Relaxed surfaces of Ba4Bi3 (I-43d)

Miller indices refer to the conventional cell with roughly a = 10.7 Å. A slab's termination, or an adsorbate's site, needn't be the most stable one. Unless it was free, the lattice is the bulk crystal's, which may come from another functional.

A (100) slab (16 Ba and 12 Bi atoms), relaxed in r2SCAN+rVV10 with the first 11 atoms held:
28
Lattice="10.5927 0 0 0 10.5927 0 0 0 25.8466" pbc="T T F"
Ba 4.518 0.778 11.094
Ba 6.074 4.518 11.094
Bi 7.944 1.324 11.872
Bi 2.648 3.972 11.872
Ba 0.778 0.778 12.65
Ba 9.815 4.518 12.65
Bi 0 7.944 13.196
Ba 3.426 7.167 13.742
Ba 7.167 8.722 13.742
Bi 3.972 0 14.52
Bi 6.62 5.296 14.52
Bi 5.296 2.648 8.15
Ba 8.608 2.043 8.509
Ba 1.985 3.253 8.509
Bi 0.903 0.049 9.2
Bi 9.689 5.247 9.2
Ba 1.939 7.344 10.035
Ba 8.654 8.545 10.035
Bi 5.296 7.944 10.798
Ba 7.313 1.822 15.253
Ba 3.279 3.474 15.253
Bi 0 2.648 15.723
Ba 10.009 6.064 16.318
Ba 0.583 9.825 16.318
Bi 2.739 6.918 17.26
Bi 7.854 8.971 17.26
Ba 5.996 6.085 17.742
Ba 4.596 9.804 17.742

A (611) slab (48 Ba and 36 Bi atoms), relaxed in r2SCAN+rVV10 with the first 36 atoms held:
84
Lattice="14.9803 0 0 0 23.0862 0 0 0 25.8201" pbc="T T F"
Ba 13.88 2.001 10.934
Ba 1.1 13.544 10.934
Ba 0 6.968 10.982
Bi 14.044 10.632 11.047
Ba 0 18.511 10.982
Bi 0.936 22.175 11.047
Ba 11.235 8.471 11.337
Ba 3.745 20.014 11.337
Bi 10.299 0.911 11.476
Bi 4.681 12.454 11.476
Ba 4.845 5.646 11.793
Ba 10.135 17.189 11.793
Bi 9.363 11.239 12.55
Bi 5.618 22.782 12.55
Ba 7.49 2.715 12.701
Ba 6.39 9.291 12.652
Ba 7.49 14.258 12.701
Ba 8.59 20.835 12.652
Bi 8.426 6.379 12.765
Bi 6.554 17.922 12.765
Ba 11.235 4.218 13.055
Ba 3.745 15.761 13.055
Bi 2.809 8.202 13.195
Bi 12.171 19.745 13.195
Ba 2.645 1.394 13.511
Ba 12.335 12.937 13.511
Bi 13.108 6.987 14.269
Bi 1.873 18.53 14.269
Ba 1.1 5.039 14.371
Ba 0 10.005 14.419
Ba 13.88 16.582 14.371
Ba 0 21.548 14.419
Bi 14.044 2.126 14.483
Bi 0.936 13.669 14.483
Ba 3.745 11.509 14.773
Ba 11.235 23.052 14.773
Ba 3.987 5.152 8.056
Ba 10.993 16.695 8.056
Bi 10.143 9.434 8.212
Bi 4.838 20.977 8.212
Ba 10.043 2.817 8.67
Ba 4.937 14.36 8.67
Bi 6.625 3.223 9.124
Bi 8.355 14.766 9.124
Ba 8.414 6.472 9.199
Bi 5.318 8.093 9.157
Ba 6.566 18.015 9.199
Bi 9.662 19.636 9.157
Ba 7.438 11.113 9.353
Ba 7.542 22.656 9.353
Ba 3.683 0.95 9.629
Ba 11.298 12.493 9.629
Bi 12.085 5.239 9.822
Bi 2.896 16.782 9.822
Ba 2.693 9.914 10.286
Ba 12.287 21.457 10.286
Bi 1.91 3.936 10.783
Bi 13.07 15.479 10.783
Ba 10.01 8.724 15.114
Ba 4.97 20.267 15.114
Bi 4.348 4.011 15.383
Bi 10.632 15.554 15.383
Bi 9.349 2.87 15.806
Bi 5.631 14.413 15.806
Ba 7.319 5.647 15.965
Ba 7.662 17.19 15.965
Ba 6.497 0.807 16.193
Bi 6.58 9.221 16.224
Ba 8.483 12.35 16.193
Bi 8.4 20.764 16.224
Ba 3.574 7.455 16.411
Ba 11.407 18.998 16.411
Bi 11.811 11.192 16.688
Bi 3.169 22.735 16.688
Ba 12.341 4.107 16.922
Ba 2.639 15.65 16.922
Bi 14.746 6.835 16.984
Bi 0.234 18.378 16.984
Bi 13.616 0.783 17.229
Bi 1.365 12.326 17.229
Ba 1.774 2.583 17.399
Ba 13.206 14.126 17.399
Ba 14.16 9.849 18.497
Ba 0.82 21.392 18.497
